Relaxed structures: P63/mmc Pm(0001) on Fm-3m CaO(100)

12 cells of Pm(0001) on 12 of CaO(100), with [1-210] along [01-2]; the film is strained by +3.0% and −3.9% in the plane and +0.9% along its normal. The learned potential PET-MAD placed the film on the substrate, for up to three pairs of terminations. DFT then relaxed up to 6 Å on each side of the interface, with the rest of the substrate held and the rest of the film rigid, and the same atoms of each slab alone.

The strained slab of P63/mmc Pm(0001) alone (Pm48), relaxed in r2SCAN+rVV10:
48
Lattice="3.3892 10.1675 0 -13.5567 0 0 0 0 22.4" pbc="T T F"
Pm -3.144 0.825 6.961
Pm 0.497 1.691 6.993
Pm -9.368 2.528 7.037
Pm -5.725 3.385 7.021
Pm -2.015 4.229 7.011
Pm 1.63 5.076 7.049
Pm -8.235 5.902 6.958
Pm -4.585 6.762 6.992
Pm -0.89 7.617 7.029
Pm 2.744 8.472 7.026
Pm -7.095 9.312 6.995
Pm -3.466 10.165 7.034
Pm -1.137 0.333 9.799
Pm -11.04 1.175 9.776
Pm -7.348 2.033 9.827
Pm -3.682 2.867 9.771
Pm -0.023 3.728 9.823
Pm -9.886 4.561 9.791
Pm -6.22 5.425 9.799
Pm -2.559 6.266 9.779
Pm 1.13 7.12 9.837
Pm -8.762 7.944 9.758
Pm -5.097 8.815 9.815
Pm -1.418 9.648 9.775
Pm -12.839 0.698 12.841
Pm -9.167 1.545 12.841
Pm -5.496 2.392 12.841
Pm -1.824 3.239 12.841
Pm -11.709 4.087 12.841
Pm -8.038 4.934 12.841
Pm -4.366 5.781 12.841
Pm -0.694 6.629 12.841
Pm -10.58 7.476 12.841
Pm -6.908 8.323 12.841
Pm -3.236 9.171 12.841
Pm 0.435 10.018 12.841
Pm -5.025 0.413 15.678
Pm -1.353 1.26 15.678
Pm -11.239 2.107 15.678
Pm -7.567 2.955 15.678
Pm -3.895 3.802 15.678
Pm -0.224 4.649 15.678
Pm -10.109 5.497 15.678
Pm -6.437 6.344 15.678
Pm -2.766 7.191 15.678
Pm 0.906 8.038 15.678
Pm -8.979 8.886 15.678
Pm -5.307 9.733 15.678
